Relaxed surfaces of HgBeTe2 (Pna21)

Miller indices refer to the conventional cell with roughly a = 7.4 Å, b = 8.7 Å, c = 7.0 Å. A slab's termination, or an adsorbate's site, needn't be the most stable one. Unless it was free, the lattice is the bulk crystal's, which may come from another functional.

A (010) slab (8 Be, 8 Hg and 16 Te atoms), relaxed in r2SCAN+rVV10:
32
Lattice="7.052 0 0 0 7.3271 0 0 0 29.6641" pbc="T T F"
Te 2.891 4.339 6.959
Te 5.918 6.998 7.374
Hg 0.299 4.681 7.791
Be 3.699 6.346 7.888
Te 2.391 0.46 9.256
Be 6.958 0.496 9.412
Hg 3.515 3.092 9.395
Te 6.309 2.867 9.688
Te 6.293 6.539 11.396
Be 6.989 4.192 11.627
Hg 3.493 6.714 11.652
Te 2.395 4.104 11.795
Te 5.917 3.228 13.576
Hg 7.017 0.624 13.721
Be 3.471 3.14 13.755
Te 2.764 0.803 13.974
Te 2.764 4.466 15.691
Hg 7.017 4.288 15.944
Be 3.471 6.804 15.909
Te 5.917 6.892 16.088
Te 2.395 0.441 17.869
Be 6.989 0.528 18.037
Hg 3.493 3.051 18.012
Te 6.293 2.875 18.268
Te 6.309 6.531 19.976
Be 6.958 4.16 20.252
Hg 3.515 6.755 20.269
Te 2.391 4.124 20.409
Be 3.699 2.683 21.776
Hg 0.299 1.018 21.874
Te 5.918 3.334 22.29
Te 2.891 0.676 22.705

A (010) slab (8 Be, 8 Hg and 16 Te atoms), relaxed in r2SCAN+rVV10:
32
Lattice="7.052 0 0 0 7.3271 0 0 0 29.6806" pbc="T T F"
Te 2.386 0.311 6.957
Te 6.424 2.983 7.36
Hg 3.776 2.52 7.842
Be 0.282 0.848 7.873
Te 6.284 6.55 9.27
Be 6.996 4.178 9.411
Hg 3.441 6.734 9.397
Te 2.395 4.111 9.701
Te 5.906 3.237 11.388
Hg 7.018 0.648 11.641
Be 3.454 3.132 11.657
Te 2.772 0.774 11.807
Te 2.778 4.44 13.597
Hg 7.031 4.291 13.736
Be 3.458 6.786 13.754
Te 5.906 6.882 13.978
Te 2.38 0.445 15.703
Be 6.984 0.542 15.927
Hg 3.505 3.036 15.944
Te 6.304 2.887 16.084
Te 6.298 6.553 17.874
Be 6.981 4.195 18.024
Hg 3.492 6.679 18.04
Te 2.38 4.09 18.292
Te 5.921 3.216 19.98
Hg 6.967 0.593 20.283
Be 3.47 3.149 20.269
Te 2.758 0.777 20.411
Hg 0.25 4.807 21.839
Be 3.808 6.479 21.808
Te 2.898 4.344 22.32
Te 5.912 7.016 22.723

A (110) slab (8 Be, 8 Hg and 16 Te atoms), relaxed in r2SCAN+rVV10 with the first 12 atoms held:
32
Lattice="7.052 0 0 0 11.2812 0 0 0 24.4546" pbc="T T F"
Te 6.341 1.955 10.105
Hg 3.544 1.898 10.347
Hg 0.018 8.364 11.312
Te 2.815 8.611 11.295
Hg 3.544 5.913 11.736
Te 6.341 5.666 11.753
Hg 0.018 1.097 12.701
Te 2.815 1.041 12.943
Be 3.502 9.99 13.198
Te 5.949 9.893 13.413
Be 7.029 5.049 14.017
Te 2.423 4.822 14.08
Te 2.979 7.712 7.241
Te 5.963 4.966 7.716
Hg 0.354 7.285 7.781
Be 3.781 5.722 8.204
Te 2.528 0.166 8.365
Te 5.977 9.466 8.91
Be 3.469 9.322 9.028
Be 0.309 0.092 9.059
Te 2.428 4.383 9.612
Be 7.009 4.311 9.808
Be 3.488 2.689 14.641
Te 5.955 2.921 14.575
Te 2.426 9.19 15.249
Hg 3.887 6.843 15.331
Be 6.987 8.961 15.432
Te 6.513 6.601 15.847
Hg 0.316 1.347 16.449
Hg 3.937 11.062 16.793
Te 2.856 2.282 16.957
Te 6.445 10.238 17.458

A (210) slab (16 Be, 16 Hg and 32 Te atoms), relaxed in r2SCAN+rVV10 with the first 24 atoms held:
64
Lattice="7.052 0 0 0 18.6548 0 0 0 27.0418" pbc="T T F"
Te 6.341 13.609 11.198
Hg 3.544 13.851 11.255
Hg 0.018 16.316 11.583
Te 2.815 16.557 11.64
Te 6.341 2.671 11.886
Hg 3.544 2.545 12.099
Te 2.423 5.13 12.163
Be 7.029 4.973 12.338
Be 3.502 9.933 13.033
Te 5.949 10.169 13.041
Te 2.423 12.109 13.166
Be 7.029 12.345 13.174
Be 3.502 17.305 13.868
Te 5.949 17.148 14.044
Hg 0.018 1.078 14.107
Te 2.815 0.952 14.321
Te 6.341 5.721 14.567
Hg 3.544 5.962 14.624
Hg 0.018 8.427 14.952
Te 2.815 8.669 15.009
Te 6.341 13.437 15.255
Hg 3.544 13.312 15.468
Te 2.423 15.897 15.532
Be 7.029 15.739 15.707
Te 5.956 14.115 7.156
Te 2.939 16.838 7.471
Te 6.409 2.722 7.692
Be 3.764 14.659 7.825
Hg 0.292 16.347 7.91
Te 2.905 5.979 8.152
Te 6.463 10.47 8.329
Hg 3.847 3.4 8.425
Hg 0.355 5.092 8.651
Te 2.403 12.949 8.746
Be 6.943 12.777 8.944
Hg 3.9 10.626 9.221
Be 3.51 17.813 9.629
Te 5.964 18.07 9.666
Te 2.437 1.357 9.767
Be 7.026 1.612 9.763
Be 3.506 6.499 10.446
Te 5.97 6.423 10.67
Hg 7.027 9.084 10.654
Te 2.786 8.801 10.984
Te 5.957 2.282 16.426
Be 3.501 1.967 16.456
Te 2.441 4.185 16.543
Be 7.04 4.475 16.579
Be 3.482 9.398 17.275
Te 5.954 9.324 17.426
Hg 7.03 11.962 17.593
Te 2.802 11.744 17.675
Hg 0.379 0.37 17.827
Te 6.261 16.48 17.91
Hg 3.362 16.81 18.068
Hg 3.815 5.902 18.301
Be 0.228 7.619 18.398
Te 2.948 0.873 18.549
Te 6.467 5.434 18.743
Te 2.432 8.142 19.068
Be 3.733 13.295 19.227
Be 0.216 14.858 19.332
Te 5.965 13.006 19.971
Te 2.445 15.072 20.084

A (100) slab (8 Be, 8 Hg and 16 Te atoms), relaxed in r2SCAN+rVV10:
32
Lattice="7.052 0 0 0 8.5778 0 0 0 26.8147" pbc="T T F"
Te 6.476 5.569 6.962
Te 5.965 0.858 7.249
Hg 3.923 5.329 7.823
Be 3.778 0.996 8.032
Te 2.396 7.662 8.26
Hg 6.854 3.214 8.439
Be 6.936 7.498 8.386
Te 2.707 3 8.758
Te 6.314 7.343 10.767
Hg 3.517 7.528 10.928
Be 3.457 3.234 11.085
Te 5.904 3.432 11.119
Te 2.374 5.196 12.025
Be 6.972 5.387 12.084
Hg 7.028 1.094 12.202
Te 2.771 1.277 12.374
Te 6.297 5.566 14.44
Hg 3.502 5.383 14.613
Be 3.446 1.098 14.73
Te 5.9 0.907 14.79
Be 6.984 7.523 15.729
Te 2.378 7.721 15.695
Hg 7.043 3.24 15.887
Te 2.788 3.054 16.048
Te 6.233 7.288 18.056
Be 3.41 3.209 18.429
Hg 3.328 7.503 18.376
Te 5.922 3.373 18.555
Be 0.252 5.285 18.783
Hg 0.397 1.04 18.991
Te 2.439 5.147 19.565
Te 2.95 1.28 19.853

A (320) slab (20 Be, 20 Hg and 40 Te atoms), relaxed in r2SCAN+rVV10 with the first 32 atoms held:
80
Lattice="7.052 0 0 0 29.6134 0 0 0 24.9909" pbc="T T F"
Te 6.341 0.614 11.18
Te 2.423 3.089 11.176
Hg 3.544 0.514 11.407
Be 7.029 2.953 11.368
Te 2.423 10.136 11.378
Be 7.029 10.371 11.359
Hg 0.018 17.818 11.446
Te 6.341 22.483 11.375
Hg 3.544 22.729 11.404
Hg 0.018 25.216 11.449
Be 3.502 7.96 11.494
Te 5.949 8.195 11.475
Be 3.502 15.379 11.485
Te 2.815 25.462 11.478
Te 5.949 15.242 11.677
Te 2.815 17.717 11.673
Te 6.341 11.694 13.303
Te 2.423 14.169 13.298
Te 6.341 3.949 13.497
Hg 3.544 4.195 13.526
Hg 3.544 11.593 13.529
Be 7.029 14.032 13.49
Te 2.423 21.216 13.5
Be 7.029 21.451 13.482
Hg 0.018 6.682 13.572
Te 2.815 6.928 13.601
Be 3.502 19.04 13.616
Te 5.949 19.275 13.597
Be 3.502 26.458 13.607
Hg 0.018 28.897 13.569
Te 5.949 26.322 13.8
Te 2.815 28.797 13.795
Te 6.386 0.157 7.007
Te 2.923 3.513 7.14
Te 5.966 22.496 7.31
Te 2.945 25.268 7.31
Hg 0.412 2.583 7.639
Hg 3.844 0.974 7.683
Hg 0.299 24.801 7.796
Be 3.781 23.143 7.903
Te 6.518 18.999 8.956
Te 2.413 21.554 9.007
Te 6.401 11.243 9.169
Be 6.953 21.375 9.248
Te 2.439 28.68 9.225
Be 7.025 28.93 9.199
Te 2.907 14.563 9.257
Be 3.515 26.479 9.342
Te 5.971 26.73 9.344
Be 3.462 4.388 9.367
Te 2.989 6.784 9.401
Te 5.953 4.129 9.508
Hg 3.938 19.321 9.697
Hg 3.842 12.028 9.813
Hg 0.365 13.708 9.814
Hg 0.364 6.449 9.864
Be 0.244 24.763 14.966
Hg 3.837 23.102 15.078
Be 3.84 0.816 15.174
Hg 0.379 17.534 15.219
Te 2.44 25.406 15.547
Be 6.999 2.831 15.588
Te 6.256 15.027 15.592
Te 6.479 22.632 15.552
Te 2.452 2.659 15.68
Hg 3.35 15.401 15.702
Te 6.059 0.617 15.843
Be 3.49 7.916 15.762
Hg 7.036 10.501 15.79
Te 2.948 18.161 15.83
Te 5.964 7.858 15.934
Te 2.809 10.295 15.907
Be 0.248 6.253 17.054
Hg 3.875 4.612 17.177
Be 0.222 13.584 17.19
Be 3.742 12.022 17.26
Te 6.504 4.11 17.622
Te 2.438 6.878 17.687
Te 2.452 13.889 17.902
Te 5.973 11.814 18.033

A (120) slab (12 Be, 12 Hg and 24 Te atoms), relaxed in r2SCAN+rVV10:
48
Lattice="7.052 0 0 0 16.9801 0 0 0 23.424" pbc="T T F"
Te 2.401 16.956 6.893
Te 2.915 4.585 7.099
Te 2.427 12.423 7.275
Te 2.948 8.526 7.462
Hg 0.401 4.143 7.981
Be 0.235 12.724 8.001
Be 0.342 16.851 7.967
Hg 0.33 8.524 8.08
Hg 3.293 2.146 8.422
Hg 3.285 14.806 8.445
Te 6.237 14.816 8.39
Te 5.894 10.855 8.486
Be 3.41 6.432 8.628
Be 3.392 10.631 8.619
Te 6.208 1.802 8.78
Te 5.899 6.327 8.924
Te 2.365 6.283 10.84
Te 2.753 10.805 10.98
Te 2.379 1.819 11.11
Be 6.975 2.002 11.121
Be 6.963 6.217 11.123
Hg 7.006 10.544 11.124
Hg 7.027 14.837 11.18
Te 2.779 14.86 11.265
Hg 3.501 4.134 12.244
Te 6.305 4.111 12.159
Te 5.905 0.171 12.314
Hg 3.48 8.427 12.3
Be 3.437 12.754 12.301
Be 3.449 16.968 12.303
Te 6.279 8.165 12.444
Te 5.891 12.687 12.584
Te 2.373 12.644 14.5
Te 2.682 0.188 14.644
Be 6.918 8.339 14.805
Be 6.936 12.538 14.796
Te 2.368 8.115 14.938
Te 2.711 4.154 15.034
Hg 6.811 4.165 14.979
Hg 6.819 16.825 15.002
Hg 3.856 10.447 15.344
Be 3.761 6.247 15.423
Hg 3.927 14.827 15.443
Be 3.868 2.12 15.457
Te 6.474 10.445 15.962
Te 5.953 6.547 16.149
Te 6.441 14.385 16.325
Te 5.927 2.015 16.531
